Relaxed structures: P2/c NiWO4(120) on R-3c Al2O3(01-12)

1 cell of NiWO4(120) on 2 of Al2O3(01-12), with [001] along [2-1-10]; the film is strained by −2.9% and −4.5% in the plane and +4.2% along its normal. The learned potential PET-MAD placed the film on the substrate, for up to three pairs of terminations. DFT then relaxed up to 6 Å on each side of the interface, with the rest of the substrate held and the rest of the film rigid, and the same atoms of each slab alone.

The interface (40 Al, 16 Ni, 124 O and 16 W atoms), relaxed in r2SCAN+rVV10:
196
Lattice="4.7491 0 0 0 10.229 0 0 0 51.2" pbc="T T F"
O 3.141 1.017 6.606
O 3.983 3.575 6.608
O 3.141 6.132 6.606
O 3.983 8.689 6.608
Al 4.614 0.123 7.015
Al 2.51 2.68 7.015
Al 4.614 5.237 7.015
Al 2.51 7.795 7.015
O 0.93 1.597 7.521
O 1.445 4.154 7.521
O 0.93 6.712 7.521
O 1.445 9.268 7.521
Al 2.357 0.474 8.296
Al 0.019 3.032 8.297
Al 2.357 5.589 8.296
Al 0.019 8.146 8.297
O 3.11 2.291 8.745
O 4.014 4.849 8.746
O 3.11 7.406 8.745
O 4.014 9.964 8.746
O 1.638 0.562 10.022
O 0.736 3.118 10.023
O 1.638 5.676 10.022
O 0.736 8.232 10.023
Al 2.376 2.348 10.408
Al 4.748 4.905 10.409
Al 2.376 7.463 10.408
Al 4.748 10.02 10.409
O 3.829 1.233 11.116
O 3.295 3.791 11.116
O 3.829 6.348 11.116
O 3.295 8.905 11.116
Al 2.375 0.119 11.824
Al 0 2.676 11.824
Al 2.375 5.233 11.824
Al 0 7.79 11.824
O 1.647 1.909 12.179
O 0.727 4.466 12.179
O 1.647 7.023 12.179
O 0.727 9.58 12.179
O 3.102 0.206 13.524
O 4.022 2.763 13.524
O 3.102 5.32 13.524
O 4.022 7.878 13.524
Al 2.375 1.996 13.88
Al 0 4.553 13.88
Al 2.375 7.11 13.88
Al 0 9.668 13.88
O 0.92 0.881 14.588
O 1.454 3.438 14.588
O 0.92 5.995 14.588
O 1.454 8.553 14.588
Al 0 2.323 15.296
Al 2.375 4.881 15.296
Al 0 7.438 15.296
Al 2.375 9.995 15.296
O 3.102 1.556 15.651
O 4.022 4.114 15.651
O 3.102 6.671 15.651
O 4.022 9.228 15.651
O 0.727 2.411 16.996
O 1.647 4.968 16.996
O 0.727 7.525 16.996
O 1.647 10.082 16.996
Al 2.375 1.643 17.351
Al 0 4.201 17.351
Al 2.375 6.758 17.351
Al 0 9.315 17.351
O 3.826 5.643 18.048
O 3.29 8.2 18.05
O 3.828 0.527 18.061
O 3.296 3.079 18.053
Al 0.004 1.962 18.779
Al 2.373 4.518 18.753
Al 4.744 7.084 18.755
Al 2.37 9.642 18.776
O 0.729 3.754 19.139
O 1.633 6.309 19.14
O 0.721 8.874 19.14
O 1.644 1.191 19.172
O 3.109 4.577 20.417
O 4 7.161 20.432
O 4.033 2.033 20.474
O 3.076 9.684 20.463
Al 0.007 3.83 20.848
Al 2.351 6.407 20.849
Al 4.726 8.951 20.839
Al 2.4 1.239 20.907
O 1.463 2.732 21.611
O 0.908 5.258 21.619
O 1.406 7.806 21.587
O 0.906 0.13 21.675
Al 2.472 4.229 22.15
Al 4.627 6.719 22.16
Al 4.7 1.704 22.257
Al 2.381 9.243 22.318
O 3.106 5.895 22.517
O 3.201 0.689 22.605
O 3.942 3.34 22.617
O 3.996 8.423 22.61
Ni 4.658 9.909 23.79
O 0.551 1.616 24.002
O 1.666 8.994 24.038
O 0.011 4.743 24.765
W 4.572 2.984 25.028
O 2.893 2.589 25.33
O 3.202 7.072 25.375
O 3.829 9.745 25.563
W 2.363 8.573 25.702
Ni 4.732 6.147 26.167
O 1.46 0.046 26.582
O 0.575 2.725 26.63
O 0.799 7.931 26.558
O 1.632 5.316 26.685
Ni 2.272 1.775 27.111
W 4.727 9.588 27.555
O 3.178 8.542 27.666
O 3.92 0.925 27.88
O 3.089 3.376 27.932
O 3.955 5.98 28.041
W 2.389 5.017 28.22
Ni 4.707 2.6 28.667
O 1.601 1.591 29.087
O 1.554 6.598 29.15
O 0.738 9.231 29.131
O 0.857 4.262 29.201
Ni 2.416 8.281 29.608
W 0.062 5.842 30.123
O 3.243 4.897 30.249
O 4.01 7.424 30.404
O 3.184 9.991 30.384
O 3.947 2.29 30.54
W 2.388 1.331 30.667
Ni 0.012 9.163 31.174
O 1.574 2.872 31.628
O 1.654 8.12 31.558
O 0.875 0.613 31.657
O 0.796 5.597 31.729
Ni 2.436 4.551 32.113
W 0.06 2.154 32.62
O 3.248 1.197 32.745
O 4.016 3.724 32.9
O 3.189 6.29 32.879
O 3.953 8.819 33.035
W 2.394 7.859 33.163
Ni 0.018 5.463 33.669
O 1.659 4.419 34.053
O 1.579 9.401 34.124
O 0.802 1.896 34.224
O 0.88 7.141 34.153
Ni 2.442 0.85 34.609
W 0.065 8.682 35.115
O 3.253 7.725 35.24
O 4.021 0.023 35.395
O 3.195 2.59 35.375
O 3.958 5.118 35.531
W 2.399 4.158 35.658
Ni 0.023 1.762 36.165
O 1.665 0.718 36.549
O 0.885 3.441 36.648
O 1.585 5.7 36.619
O 0.807 8.425 36.72
Ni 2.447 7.379 37.104
W 0.07 4.982 37.611
O 3.259 4.025 37.736
O 4.027 6.552 37.891
O 3.2 9.118 37.87
O 3.963 1.418 38.026
W 2.405 0.458 38.154
Ni 0.006 8.259 38.766
O 1.603 2.001 39.118
O 0.927 9.929 39.149
O 0.825 4.718 39.197
O 1.706 7.286 39.263
Ni 2.507 3.675 39.589
W 0.092 1.252 40.109
O 3.278 0.294 40.255
O 4.139 2.887 40.362
O 3.243 5.385 40.48
O 4.015 7.955 40.724
W 2.473 6.96 40.825
Ni 0.151 4.513 41.266
O 1.861 3.497 41.632
O 0.791 0.941 41.669
O 1.623 8.546 41.836
O 1.088 6.163 41.953
Ni 2.511 0.089 42.155
W 0.079 7.959 42.796
O 3.424 6.734 42.854
O 4.293 3.766 43.029
O 3.995 9.444 43.127
W 2.64 3.197 43.219
O 2.634 1.48 43.59
Ni 1.949 6.044 43.884
O 0.849 7.545 44.341
O 1.964 4.253 44.498

The strained slab of P2/c NiWO4(120) alone (16 Ni, 64 O and 16 W atoms), relaxed in r2SCAN+rVV10:
96
Lattice="4.7491 0 0 0 10.229 0 0 0 34.56" pbc="T T F"
O 0.398 1.974 6.976
O 1.537 8.874 7.178
Ni 0.575 0.238 7.65
O 4.444 4.716 7.919
W 4.474 2.99 8.296
O 3.181 7.012 8.407
O 2.83 2.385 8.491
O 3.805 9.701 8.641
W 2.354 8.512 8.714
Ni 4.705 6.153 9.246
O 1.362 0.078 9.533
O 0.803 7.91 9.695
O 1.597 5.278 9.767
O 0.581 2.72 9.854
Ni 2.245 1.722 10.275
W 4.685 9.501 10.665
O 3.142 8.519 10.787
O 3.914 0.865 10.995
O 3.064 3.349 11.064
O 3.918 5.947 11.146
W 2.352 4.997 11.31
Ni 4.681 2.55 11.811
O 1.586 1.533 12.23
O 0.742 9.19 12.225
O 0.832 4.224 12.318
O 1.53 6.544 12.278
Ni 2.395 8.221 12.747
W 0.036 5.77 13.267
O 3.222 4.834 13.393
O 3.99 7.361 13.548
O 3.163 9.927 13.527
O 3.926 2.227 13.683
W 2.368 1.267 13.811
Ni 4.741 9.1 14.317
O 1.634 8.056 14.701
O 0.854 0.549 14.801
O 1.554 2.808 14.772
O 0.776 5.533 14.873
Ni 2.416 4.487 15.257
W 0.039 2.09 15.763
O 3.227 1.133 15.888
O 3.995 3.66 16.043
O 3.169 6.227 16.023
O 3.932 8.755 16.178
W 2.373 7.795 16.306
Ni 4.746 5.399 16.813
O 1.639 4.355 17.197
O 0.859 7.078 17.296
O 1.559 9.337 17.267
O 0.781 1.833 17.368
Ni 2.421 0.786 17.752
W 0.045 8.618 18.259
O 3.233 7.662 18.384
O 3.174 2.526 18.518
O 4 10.188 18.539
O 3.937 5.055 18.674
W 2.379 4.095 18.802
Ni 0.003 1.698 19.308
O 1.644 0.655 19.692
O 0.865 3.377 19.792
O 1.564 5.636 19.763
O 0.787 8.361 19.863
Ni 2.426 7.315 20.248
W 0.05 4.918 20.754
O 3.238 3.961 20.879
O 4.006 6.488 21.034
O 3.18 9.055 21.014
O 3.943 1.354 21.169
W 2.384 0.394 21.297
Ni 4.734 8.195 21.91
O 1.583 1.937 22.261
O 0.805 4.654 22.341
O 0.906 9.865 22.292
O 1.686 7.223 22.406
Ni 2.487 3.611 22.733
W 0.071 1.188 23.253
O 3.257 0.23 23.398
O 4.119 2.823 23.505
O 3.222 5.321 23.623
O 3.994 7.891 23.867
W 2.452 6.896 23.968
Ni 0.131 4.449 24.41
O 0.771 0.878 24.813
O 1.84 3.434 24.776
O 1.602 8.482 24.979
O 1.067 6.099 25.096
Ni 2.491 0.025 25.299
W 0.059 7.895 25.94
O 3.403 6.67 25.998
O 4.273 3.702 26.172
O 3.975 9.38 26.27
W 2.62 3.133 26.363
O 2.614 1.416 26.734
Ni 1.928 5.981 27.027
O 0.829 7.481 27.485
O 1.944 4.189 27.641
